Relaxed structures from a DFT study of an N vacancy near the interface of Al2O3 on Al0.25Ga0.75N(0001)

They can include metastable forms and reference structures, such as a clean host or a free molecule. Learned potentials proposed many of the starting structures, and made any amorphous part.

A reaction's end (Al71Ga56H6N74O79, charge +1), relaxed in r2SCAN under constraints:
286
Lattice="11.4785 0 0 -0.4415 11.47 0 -0.3357 -0.4538 23.5157" pbc="T T T"
N 3.489 0.883 0.021
N 5.578 3.173 0.041
N 8.72 2.396 0.146
N 2.527 3.995 0.126
N 10.944 4.794 0.112
N 7.841 5.493 0.065
N 0.799 10.088 0.062
N 0.354 1.681 0.195
N 4.714 6.287 0.192
N 6.921 8.589 0.185
N 6.534 0.161 0.315
N 1.732 7.075 0.268
N 10.036 7.842 0.328
N 3.945 9.325 0.255
N 9.11 10.917 0.329
Al 5.173 1.455 0.723
Ga 2.179 2.175 0.719
Ga 10.47 3.006 0.74
Ga 7.35 3.716 0.678
Ga 4.322 4.463 0.753
Ga 1.214 5.25 0.795
Ga 9.567 5.997 0.806
Ga 6.538 6.76 0.774
Al 3.484 7.564 0.83
Ga 0.351 8.344 0.839
Al 5.666 9.831 0.849
Ga 2.562 10.619 0.754
Ga 10.95 11.336 0.794
Al 8.283 0.718 0.873
Ga 8.664 9.089 0.898
N 5.167 1.384 2.677
N 2.147 2.159 2.705
N 10.507 2.964 2.699
N 7.399 3.721 2.681
N 4.311 4.485 2.716
N 6.519 6.791 2.734
N 3.39 7.543 2.72
N 5.66 9.882 2.736
N 2.545 10.658 2.726
N 10.937 11.366 2.739
N 8.238 0.678 2.754
N 1.229 5.295 2.752
N 9.606 6.005 2.763
N 0.385 8.291 2.782
N 8.719 9.085 2.818
Al 6.506 0.169 3.319
Al 3.438 0.922 3.323
Ga 0.349 1.689 3.333
Ga 8.729 2.468 3.349
Ga 5.64 3.196 3.291
Ga 2.544 3.976 3.318
Ga 4.749 6.275 3.339
Ga 3.872 9.342 3.313
Ga 10.942 4.737 3.373
Ga 7.827 5.494 3.351
Al 1.674 7.034 3.361
Ga 10.06 7.796 3.374
Ga 6.948 8.57 3.399
Ga 0.786 10.1 3.364
Ga 9.155 10.885 3.386
N 6.532 0.153 5.222
N 3.402 0.878 5.276
N 0.294 1.707 5.302
N 8.777 2.462 5.318
N 5.653 3.222 5.252
N 2.542 3.978 5.279
N 10.921 4.688 5.341
N 7.808 5.534 5.311
N 4.795 6.298 5.303
N 1.656 7.022 5.265
N 10.022 7.824 5.331
N 3.847 9.35 5.266
N 0.792 10.102 5.309
N 9.166 10.829 5.347
N 6.983 8.553 5.357
Ga 5.227 1.437 5.817
Al 2.528 10.557 5.824
Ga 8.285 0.667 5.929
Ga 2.062 2.211 5.87
Ga 7.419 3.728 5.916
Ga 4.321 4.495 5.876
Ga 1.212 5.245 5.941
Ga 9.6 6.011 5.915
Al 6.529 6.796 5.902
Ga 3.424 7.552 5.895
Ga 0.331 8.305 5.922
Al 8.727 9.076 5.927
Ga 5.626 9.852 5.904
Ga 11.38 -0.097 5.953
Al 10.494 2.945 5.952
N 2.533 10.521 7.722
N 5.195 1.456 7.78
N 4.274 4.477 7.821
N 6.535 6.801 7.794
N 8.745 9.094 7.829
N -0.057 -0.063 7.924
N 8.27 0.693 7.899
N 2.066 2.211 7.905
N 10.508 2.879 7.873
N 7.442 3.685 7.878
N 1.25 5.197 7.92
N 9.616 5.994 7.862
N 3.424 7.588 7.856
N 0.336 8.292 7.88
N 5.56 9.868 7.865
Ga 3.408 0.885 7.993
Ga 5.633 3.233 8.443
Ga 4.765 6.28 8.398
Ga 6.954 8.615 8.44
Al 3.841 9.328 8.443
Ga 6.482 0.187 8.513
Al 8.752 2.433 8.479
Al 2.585 3.964 8.488
Ga 10.904 4.703 8.508
Ga 7.839 5.513 8.47
Ga 1.667 7.025 8.495
Ga 10.04 7.777 8.498
Ga 0.788 10.068 8.511
Ga 9.186 10.878 8.511
Al 0.344 1.668 8.567
H 4.043 -0.101 9.503
H 3.729 0.46 9.962
N 4.789 6.271 10.318
N 8.788 2.449 10.371
N 5.606 3.279 10.382
N 2.664 4.005 10.389
N 7.808 5.531 10.42
N 10.03 7.749 10.447
N 6.923 8.718 10.377
N 3.828 9.354 10.376
N 6.345 0.238 10.477
N 0.38 1.677 10.517
N 10.871 4.685 10.482
N 1.678 7.017 10.473
N 0.831 10.026 10.495
N 9.201 10.9 10.462
Ga 7.415 3.709 10.935
Ga 1.227 5.182 10.896
Al 4.393 4.574 10.988
Ga 6.513 6.871 10.963
Ga 3.495 7.509 10.979
Ga 8.736 9.118 11.01
Al 5.573 9.913 11.006
Ga 8.225 0.686 11.082
Ga 5.004 1.605 11.138
Ga 2.232 2.212 11.143
Al 10.49 2.914 11.063
Ga 0.29 8.201 11.139
Ga -0.061 -0.161 11.206
Ga 9.53 5.992 11.184
Al 2.471 10.24 11.284
H 8.198 0.632 12.614
O 4.763 4.776 12.741
O 1.173 5.02 12.726
O 6.601 7.353 12.726
O 5.308 9.898 12.739
O 7.358 3.388 12.773
O 3.857 7.453 12.786
O 9.077 8.963 12.825
O 10.426 2.981 12.884
O 2.598 10.743 12.945
O 4.777 2.053 12.973
O 1.892 2.483 13.049
O 9.009 6.112 13.013
O 0.245 7.89 13.045
O -0.218 10.738 12.995
Al 8.16 7.652 13.566
Al 5.725 3.443 13.669
Al 0.52 3.602 13.699
Al 5.314 8.278 13.711
Al 8.786 2.869 13.765
Al 3.985 6.003 13.835
Al 0.846 6.391 13.8
Al 4.188 10.745 13.88
Al 10.577 9.199 13.964
Al 3.324 2.238 14.063
Al 1.134 11.183 14.231
O 8.697 1.294 14.62
O -0.352 5.352 14.601
O 2.403 6.182 14.68
Al 9.343 5.712 14.808
O 6.969 8.57 14.76
O 5.576 0.39 14.859
O 4.147 3.654 14.869
O 5.112 6.773 14.919
O 4.243 9.298 14.884
O 3.12 0.7 14.992
O 9.618 7.611 14.988
O 0.436 0.819 15.083
O 6.691 2.934 15.123
O 9.044 3.96 15.075
O 0.752 9.661 15.133
O 9.478 10.206 15.118
Al 10.161 0.459 15.284
O 0.873 3.371 15.43
Al 7.065 1.106 15.464
O 7.531 5.86 15.516
Al 8.006 9.557 15.854
Al 6.517 7.239 16.021
Al 7.512 4.158 16.209
Al 4.54 0.764 16.386
Al -0.116 4.753 16.351
Al 2.348 6.366 16.45
O 7.298 11.035 16.433
Al 0.55 1.948 16.577
Al 4.366 3.907 16.621
Al 4.032 9.035 16.58
O 2.513 8.114 16.75
O 10.305 1.298 16.801
O 9.745 5.703 16.822
Al 0.992 9.128 16.788
O 0.727 6.165 16.892
Al 9.657 7.485 16.92
O 7.992 8.175 16.982
O 6.166 1.356 17.068
O 3.826 2.292 17.118
O 5.313 7.945 17.23
O 5.945 4.462 17.256
O 3.268 5.141 17.322
O 10.806 8.798 17.305
O 3.96 10.671 17.31
O -0.208 3.424 17.569
O 8.494 3.718 17.688
Al 7.177 0.304 17.961
O 1.526 1.335 17.996
Al 9.612 2.401 17.979
O 1.574 9.821 18.371
Al 9.08 5.265 18.575
O 8.491 1.129 18.684
Al 3.261 2.241 18.801
O 9.729 7.127 18.869
Al 5.07 7.585 18.955
Al 10.278 9.222 18.983
Al 1.526 -0.073 19.11
Al 5.893 4.558 19.084
O 5.905 10.711 19.1
O 2.104 3.598 19.215
O 8.682 10.032 19.211
Al 4.09 10.58 19.23
O -0.627 10.934 19.185
Al 2.922 5.229 19.261
O 4.646 5.928 19.337
O 3.747 8.74 19.266
Al 0.281 3.375 19.352
O 1.687 6.572 19.367
O 3.403 0.537 19.474
O 10.57 2.068 19.498
O 4.782 3.195 19.525
O 10.642 4.852 19.512
Al 1.95 8.376 19.529
Al 9.855 0.4 19.577
O 7.533 5.138 19.588
Al -0.177 6.585 19.701
Al 7.111 9.604 19.726
O 6.504 8.009 19.806
O 0.122 8.44 19.955
O 1.583 -0.338 21.025
O 6.705 1.982 21.216
O 0.545 3.531 21.228
O 3.034 5.04 21.183
O 3.984 10.536 21.198
O 9.296 0.527 21.301
O 2.049 8.592 21.349
O 3.403 2.205 21.438
Al 5.219 2.844 21.41
O 5.792 4.669 21.411
O 8.928 3.763 21.472
Al 7.589 5.046 21.517
O 10.821 6.296 21.466
O 7.228 9.677 21.498
Al 3.181 0.381 21.553
O 8.017 6.842 21.61
O 4.822 7.563 21.597
O 10.016 9.198 21.62
Al 0.471 9.519 21.626
Al 10.585 4.469 21.707
Al 8.326 2.034 21.763
Al 2.235 3.554 21.759
Al 4.468 5.813 21.835
Al 6.624 7.991 21.754
Al 3.67 8.924 21.904
Al 9.625 7.461 22.016
Al 8.74 10.393 22.026
H 0.014 1.208 22.689
H 6.226 -0.306 22.805
H 1.358 6.64 22.762

A reaction's end (Al71Ga56H6N74O79, charge +1), relaxed in r2SCAN:
286
Lattice="11.4785 0 0 -0.4415 11.47 0 -0.3357 -0.4538 23.5157" pbc="T T T"
N 3.488 0.88 0.02
N 5.576 3.171 0.04
N 2.528 3.993 0.128
N 10.944 4.791 0.12
N 7.838 5.489 0.068
N 0.797 10.085 0.063
N 0.351 1.678 0.198
N 8.718 2.394 0.153
N 4.712 6.281 0.2
N 6.918 8.587 0.186
N 6.533 0.159 0.316
N 1.731 7.07 0.273
N 10.034 7.838 0.332
N 3.945 9.321 0.255
N 9.108 10.916 0.333
Al 5.172 1.452 0.725
Ga 2.177 2.171 0.722
Ga 10.469 3 0.749
Ga 7.345 3.712 0.687
Ga 4.321 4.456 0.765
Ga 1.216 5.245 0.805
Ga 9.564 5.994 0.81
Ga 6.536 6.758 0.778
Al 3.483 7.561 0.835
Ga 0.35 8.342 0.843
Ga 2.561 10.615 0.754
Ga 10.95 11.334 0.801
Al 8.279 0.715 0.881
Ga 8.661 9.088 0.901
Al 5.664 9.83 0.855
N 5.165 1.381 2.675
N 2.145 2.155 2.702
N 10.507 2.957 2.708
N 7.392 3.713 2.692
N 4.31 4.475 2.728
N 6.518 6.787 2.737
N 3.391 7.538 2.723
N 5.659 9.882 2.742
N 2.543 10.652 2.72
N 10.937 11.364 2.746
N 8.233 0.675 2.763
N 1.232 5.287 2.76
N 9.603 5.999 2.767
N 0.385 8.288 2.785
N 8.718 9.082 2.819
Al 6.497 0.171 3.334
Al 3.436 0.917 3.324
Ga 0.357 1.687 3.348
Ga 5.633 3.18 3.315
Ga 2.542 3.962 3.337
Ga 4.748 6.267 3.343
Ga 3.869 9.342 3.319
Ga 8.728 2.464 3.356
Ga 10.941 4.732 3.377
Ga 7.824 5.488 3.356
Al 1.675 7.028 3.363
Ga 10.059 7.793 3.373
Ga 6.946 8.567 3.399
Ga 0.79 10.098 3.371
Ga 9.154 10.883 3.389
N 6.515 0.163 5.242
N 3.397 0.87 5.252
N 0.309 1.707 5.319
N 8.779 2.459 5.325
N 5.642 3.195 5.284
N 2.541 3.956 5.301
N 10.92 4.685 5.344
N 7.803 5.524 5.316
N 4.794 6.29 5.306
N 1.657 7.014 5.264
N 10.02 7.819 5.328
N 3.845 9.351 5.268
N 0.797 10.101 5.315
N 6.984 8.547 5.356
N 9.163 10.828 5.351
Al 2.535 10.574 5.848
Ga 8.277 0.666 5.929
Ga 5.172 1.412 5.879
Ga 2.093 2.174 5.925
Ga 7.411 3.716 5.919
Ga 4.318 4.487 5.885
Ga 1.215 5.235 5.939
Ga 9.598 6.007 5.911
Al 6.527 6.791 5.901
Ga 3.425 7.552 5.891
Ga 0.333 8.302 5.913
Al 8.728 9.072 5.923
Ga 5.626 9.849 5.898
Ga 11.382 -0.097 5.951
Al 10.5 2.939 5.953
N 2.542 10.497 7.724
N 4.273 4.474 7.835
N 6.534 6.799 7.794
N 3.43 7.58 7.847
N 8.75 9.091 7.826
N -0.058 -0.06 7.925
N 8.268 0.693 7.904
N 5.139 1.423 7.857
N 2.081 2.191 7.946
N 10.505 2.879 7.878
N 7.433 3.679 7.885
N 1.248 5.198 7.922
N 9.611 5.991 7.86
N 0.33 8.281 7.866
N 5.575 9.864 7.857
Ga 3.376 0.801 8.333
Ga 5.621 3.217 8.441
Ga 4.764 6.279 8.4
Ga 6.959 8.613 8.432
Al 3.853 9.327 8.426
Ga 6.479 0.179 8.5
Al 8.749 2.433 8.475
Al 2.579 3.958 8.48
Ga 10.902 4.706 8.5
Ga 7.835 5.513 8.461
Ga 1.672 7.033 8.479
Ga 10.043 7.774 8.494
Ga 0.788 10.055 8.492
Ga 9.189 10.876 8.498
Al 0.349 1.673 8.557
H 3.265 0.245 9.91
N 4.788 6.283 10.323
N 3.864 9.353 10.334
N 8.786 2.459 10.371
N 5.618 3.306 10.39
N 2.65 4.059 10.391
N 7.813 5.553 10.415
N 10.04 7.757 10.446
N 6.935 8.726 10.371
N 6.377 0.23 10.48
N 0.372 1.694 10.532
N 10.868 4.699 10.478
N 1.682 7.053 10.459
N 0.809 10.016 10.472
N 9.212 10.904 10.455
Ga 7.436 3.747 10.931
Ga 1.207 5.251 10.883
Al 4.394 4.598 10.998
Ga 6.51 6.888 10.959
Ga 3.496 7.552 10.966
Ga 8.744 9.119 11.003
Al 5.572 9.904 10.995
Ga 8.271 0.684 11.082
H 3.468 1.609 11.119
Al 10.47 2.94 11.069
Ga 0.304 8.238 11.136
Al 2.517 10.403 11.066
Ga -0.051 -0.179 11.194
Ga 5.251 1.628 11.181
Ga 2.046 2.422 11.198
Ga 9.533 6.015 11.181
H 8.209 0.649 12.613
O 1.158 5.045 12.712
O 6.597 7.371 12.723
O 5.314 9.927 12.729
O 7.355 3.398 12.766
O 4.75 4.784 12.758
O 3.86 7.483 12.773
O 9.077 8.973 12.822
O 2.623 10.867 12.779
O 10.416 3.005 12.888
O 4.823 2.052 12.964
O 9.003 6.12 13.012
O 0.238 7.902 13.044
O -0.226 10.747 12.988
O 1.882 2.533 13.082
Al 8.157 7.665 13.561
Al 5.731 3.458 13.688
Al 0.484 3.663 13.73
Al 5.31 8.319 13.7
Al 8.774 2.877 13.776
Al 3.988 6.049 13.817
Al 0.847 6.413 13.797
Al 4.152 10.79 13.838
Al 3.346 2.222 14.041
Al 10.579 9.204 13.956
Al 1.135 11.19 14.191
O 8.71 1.293 14.613
O -0.348 5.351 14.592
O 2.408 6.184 14.668
O 5.586 0.392 14.849
Al 9.341 5.722 14.806
O 6.97 8.588 14.756
O 4.206 9.334 14.85
O 3.143 0.659 14.93
O 4.173 3.605 14.873
O 5.107 6.807 14.913
O 9.619 7.614 14.985
O 0.455 0.828 15.076
O 6.724 2.934 15.115
O 9.054 3.971 15.078
O 0.771 9.672 15.113
O 9.49 10.211 15.115
Al 10.179 0.465 15.275
O 0.864 3.386 15.444
Al 7.077 1.1 15.459
O 7.524 5.864 15.515
Al 8.016 9.564 15.852
Al 6.519 7.255 16.014
Al 7.518 4.162 16.216
Al 4.562 0.754 16.38
Al -0.12 4.76 16.362
Al 2.353 6.367 16.441
O 7.306 11.039 16.432
Al 4.031 9.044 16.549
Al 0.553 1.954 16.58
Al 4.364 3.889 16.624
O 2.519 8.116 16.734
O 10.311 1.305 16.793
O 9.745 5.708 16.818
Al 0.998 9.135 16.775
O 0.727 6.18 16.872
Al 9.661 7.49 16.919
O 7.996 8.179 16.976
O 6.176 1.358 17.062
O 3.82 2.269 17.109
O 5.314 7.963 17.218
O 5.944 4.448 17.252
O 3.263 5.129 17.306
O 10.811 8.805 17.295
O 3.965 10.669 17.303
O -0.208 3.428 17.578
O 8.501 3.721 17.689
Al 7.183 0.305 17.961
O 1.527 1.333 17.994
Al 9.619 2.402 17.981
O 1.575 9.819 18.363
Al 9.08 5.268 18.579
O 8.498 1.13 18.681
Al 3.255 2.234 18.798
O 9.731 7.133 18.864
Al 5.068 7.59 18.943
Al 10.281 9.224 18.978
Al 1.528 -0.076 19.108
Al 5.89 4.559 19.083
O 5.907 10.713 19.098
O 2.103 3.597 19.21
O 8.682 10.032 19.208
Al 4.091 10.576 19.228
O -0.627 10.935 19.181
Al 2.924 5.226 19.259
O 4.644 5.93 19.315
O 3.745 8.739 19.266
Al 0.28 3.381 19.359
O 1.686 6.57 19.359
O 3.403 0.532 19.471
O 10.575 2.068 19.501
O 4.777 3.194 19.516
O 10.641 4.859 19.51
Al 1.949 8.375 19.527
Al 9.856 0.401 19.582
O 7.531 5.139 19.586
Al -0.178 6.588 19.706
Al 7.112 9.604 19.726
O 6.5 8.01 19.802
O 0.122 8.441 19.953
O 1.583 -0.342 21.023
O 6.707 1.988 21.213
O 0.546 3.54 21.23
O 3.037 5.039 21.179
O 3.984 10.533 21.197
O 9.294 0.526 21.303
O 2.048 8.589 21.348
O 3.401 2.203 21.434
Al 5.218 2.843 21.413
O 5.788 4.67 21.406
O 8.929 3.764 21.474
Al 7.587 5.044 21.52
O 10.818 6.297 21.469
O 7.229 9.673 21.498
Al 3.18 0.377 21.555
O 8.014 6.84 21.609
O 4.821 7.556 21.597
O 10.015 9.196 21.62
Al 0.471 9.517 21.629
Al 10.585 4.47 21.721
Al 8.325 2.034 21.77
Al 2.237 3.554 21.763
Al 4.466 5.81 21.847
Al 6.621 7.989 21.755
Al 3.669 8.92 21.905
Al 9.621 7.461 22.021
Al 8.74 10.392 22.031
H 0.009 1.204 22.691
H 6.227 -0.31 22.806
H 1.357 6.634 22.768

A reaction's end (Al71Ga56H6N74O79, charge +1), relaxed in HSE06:
286
Lattice="11.4785 0 0 -0.4415 11.47 0 -0.3357 -0.4538 23.5157" pbc="T T T"
N 3.488 0.887 0.021
N 5.572 3.181 0.049
N 2.526 4 0.125
N 10.946 4.796 0.127
N 7.837 5.498 0.075
N 0.798 10.092 0.072
N 0.356 1.683 0.21
N 8.722 2.401 0.161
N 4.705 6.293 0.216
N 6.916 8.595 0.191
N 6.534 0.165 0.325
N 1.731 7.084 0.294
N 10.036 7.846 0.338
N 3.943 9.331 0.259
N 9.114 10.923 0.337
Al 5.172 1.459 0.73
Ga 2.181 2.181 0.729
Ga 7.346 3.72 0.688
Ga 10.476 3.006 0.757
Ga 4.316 4.465 0.772
Ga 1.219 5.256 0.811
Ga 9.567 6.001 0.812
Ga 6.535 6.766 0.783
Ga 2.563 10.626 0.764
Ga 10.955 11.341 0.815
Al 8.282 0.721 0.885
Al 3.483 7.577 0.856
Ga 0.352 8.355 0.861
Ga 8.662 9.096 0.904
Al 5.661 9.837 0.864
N 5.174 1.395 2.677
N 2.156 2.171 2.707
N 10.521 2.97 2.714
N 7.401 3.728 2.689
N 4.313 4.493 2.733
N 6.523 6.801 2.74
N 3.399 7.565 2.745
N 2.553 10.672 2.728
N 8.246 0.684 2.764
N 1.242 5.304 2.768
N 9.614 6.016 2.769
N 0.395 8.312 2.805
N 8.726 9.093 2.822
N 5.659 9.891 2.752
N 10.954 11.373 2.761
Al 6.508 0.183 3.331
Al 3.446 0.934 3.336
Ga 8.739 2.477 3.348
Ga 5.642 3.198 3.31
Ga 2.55 3.975 3.348
Ga 4.754 6.286 3.349
Ga 0.372 1.7 3.36
Ga 10.951 4.749 3.379
Ga 7.833 5.506 3.351
Al 1.683 7.047 3.377
Ga 10.07 7.809 3.381
Ga 6.955 8.58 3.403
Ga 3.869 9.371 3.35
Ga 0.816 10.12 3.405
Ga 9.169 10.892 3.391
N 6.539 0.175 5.232
N 3.419 0.901 5.258
N 0.333 1.724 5.329
N 8.796 2.477 5.311
N 5.656 3.223 5.27
N 2.55 3.971 5.31
N 10.936 4.709 5.344
N 7.822 5.549 5.307
N 4.803 6.317 5.312
N 1.673 7.037 5.282
N 10.046 7.842 5.336
N 3.847 9.394 5.31
N 9.19 10.841 5.348
N 7 8.564 5.357
N 0.844 10.135 5.361
Ga 8.302 0.68 5.91
Ga 5.198 1.433 5.87
Al 10.517 2.959 5.939
Ga 7.429 3.738 5.898
Ga 4.327 4.508 5.877
Ga 1.23 5.253 5.943
Ga 9.613 6.03 5.91
Al 6.542 6.807 5.9
Ga 3.44 7.585 5.905
Ga 0.357 8.334 5.93
Al 8.746 9.089 5.924
Ga 5.645 9.868 5.902
Al 2.571 10.647 5.938
Ga -0.076 -0.077 5.964
Ga 2.12 2.184 5.96
N 5.221 1.455 7.809
N 4.276 4.496 7.825
N 6.549 6.806 7.792
N 8.769 9.104 7.826
N -0.035 -0.044 7.936
N 8.314 0.703 7.873
N 10.518 2.906 7.856
N 7.461 3.709 7.853
N 1.262 5.229 7.934
N 9.632 6.019 7.857
N 3.449 7.622 7.867
N 0.363 8.33 7.888
N 5.604 9.871 7.856
N 2.602 10.633 7.862
N 2.1 2.212 7.969
Al 8.759 2.449 8.437
Ga 5.652 3.247 8.397
Ga 4.777 6.293 8.391
Ga 6.98 8.615 8.425
Ga 6.536 0.185 8.471
Al 0.35 1.698 8.537
Al 2.584 3.971 8.466
Ga 10.911 4.721 8.485
Ga 7.857 5.524 8.454
Ga 1.692 7.064 8.479
Ga 10.069 7.798 8.49
Al 3.882 9.374 8.451
Ga 0.836 10.109 8.522
Ga 9.214 10.888 8.495
Ga 3.504 0.943 8.588
N 8.752 2.467 10.321
N 5.596 3.266 10.335
N 4.796 6.246 10.318
N 6.475 0.19 10.436
N 2.639 4.024 10.402
N 7.813 5.523 10.409
N 10.055 7.753 10.445
N 6.956 8.688 10.364
N 3.892 9.354 10.362
N 0.262 1.712 10.507
N 10.866 4.705 10.464
N 1.702 7.067 10.467
N 0.855 10.043 10.51
N 9.232 10.887 10.45
Ga 5.037 1.478 10.835
Ga 7.382 3.702 10.896
Ga 1.191 5.284 10.876
Ga 6.525 6.859 10.949
Ga 8.275 0.69 11.049
Al 10.386 2.961 11.045
Al 4.404 4.543 10.984
Ga 3.534 7.52 10.956
Ga 8.753 9.111 10.998
Al 5.63 9.902 10.981
Ga 0.302 8.236 11.146
Ga -0.066 -0.181 11.21
H 2.755 0.878 11.194
Ga 1.799 2.555 11.211
Ga 9.522 6.007 11.173
Al 2.534 10.229 11.23
H 2.269 0.756 11.807
H 8.335 0.713 12.587
O 4.596 2.01 12.733
O 7.285 3.327 12.719
O 4.721 4.745 12.747
O 1.105 5.039 12.697
O 6.618 7.339 12.714
O 5.367 9.893 12.72
O 3.889 7.475 12.764
O 9.089 8.958 12.82
O 10.343 3.018 12.864
O 2.638 10.648 12.925
O 9.011 6.11 13.009
O 0.243 7.891 13.048
O -0.208 10.738 13.005
O 1.772 2.547 13.073
Al 5.645 3.323 13.587
Al 8.173 7.646 13.555
Al 0.382 3.684 13.741
Al 5.352 8.278 13.694
Al 8.691 2.845 13.756
Al 4.004 6.035 13.793
Al 0.835 6.398 13.803
Al 4.213 10.712 13.83
Al 3.265 2.175 13.978
Al 10.571 9.185 13.974
Al 1.111 11.141 14.27
O 8.675 1.269 14.621
O -0.369 5.328 14.583
O 2.418 6.16 14.635
O 6.985 8.551 14.745
O 5.517 0.441 14.79
O 4.15 3.485 14.835
Al 9.319 5.7 14.81
O 3.055 0.673 14.944
O 5.118 6.772 14.903
O 4.297 9.301 14.874
O 6.693 2.901 15.046
O 9.005 3.952 15.045
O 9.616 7.597 14.987
O 0.418 0.787 15.115
O 0.727 9.618 15.142
O 9.47 10.198 15.12
Al 10.142 0.452 15.29
Al 7.036 1.081 15.433
O 0.795 3.361 15.44
O 7.524 5.851 15.539
Al 8.005 9.54 15.845
Al 6.517 7.237 16.012
Al 7.482 4.133 16.176
Al 4.504 0.755 16.354
Al -0.127 4.751 16.368
Al 2.366 6.351 16.41
O 7.252 11.006 16.399
Al 0.518 1.939 16.593
Al 4.335 3.843 16.584
Al 4.04 9.028 16.561
O 2.526 8.101 16.715
O 10.276 1.307 16.798
O 9.75 5.686 16.811
O 0.73 6.191 16.807
Al 0.981 9.076 16.794
Al 9.646 7.468 16.923
O 6.142 1.334 17.023
O 7.987 8.166 16.973
O 3.791 2.249 17.127
O 5.914 4.398 17.217
O 5.313 7.939 17.222
O 3.248 5.096 17.272
O 10.791 8.78 17.315
O 3.94 10.663 17.285
O -0.22 3.424 17.588
O 8.473 3.714 17.666
Al 7.148 0.284 17.93
O 1.489 1.329 18.017
Al 9.582 2.396 17.98
O 1.553 9.794 18.368
Al 9.063 5.247 18.572
O 8.464 1.104 18.658
Al 3.248 2.231 18.819
O 9.712 7.099 18.858
Al 5.058 7.581 18.948
Al 5.873 4.54 19.046
Al 10.27 9.221 18.989
Al 1.511 -0.091 19.112
O 5.885 10.701 19.082
O 2.091 3.591 19.223
O 8.668 10.02 19.215
Al 4.067 10.565 19.219
O -0.647 10.929 19.195
Al 2.913 5.216 19.253
O 4.633 5.915 19.284
O 1.663 6.557 19.343
O 3.727 8.727 19.253
Al 0.259 3.361 19.363
O 3.384 0.519 19.467
O 10.527 2.067 19.5
O 4.771 3.191 19.523
O 10.624 4.844 19.515
Al 1.931 8.359 19.536
Al 9.826 0.393 19.575
O 7.507 5.118 19.576
Al -0.204 6.573 19.711
Al 7.093 9.609 19.735
O 6.479 8.018 19.813
O 0.102 8.423 19.961
O 1.576 -0.353 21.024
O 6.702 2.007 21.228
O 0.533 3.529 21.231
O 3.032 5.042 21.177
O 3.967 10.522 21.188
O 9.269 0.524 21.298
O 2.035 8.578 21.35
O 3.394 2.2 21.428
Al 5.212 2.855 21.424
O 5.773 4.678 21.427
O 8.918 3.769 21.485
Al 7.571 5.043 21.521
O 10.8 6.289 21.471
O 7.222 9.674 21.503
Al 3.172 0.371 21.556
O 8.004 6.841 21.61
O 4.807 7.553 21.6
O 10.009 9.195 21.629
Al 0.464 9.515 21.64
Al 10.576 4.466 21.726
Al 8.317 2.039 21.78
Al 2.229 3.555 21.757
Al 6.611 7.99 21.761
Al 4.453 5.81 21.866
Al 3.657 8.918 21.91
Al 9.612 7.459 22.028
Al 8.734 10.393 22.034
H 0.013 1.206 22.707
H 6.229 -0.31 22.817
H 1.365 6.655 22.791
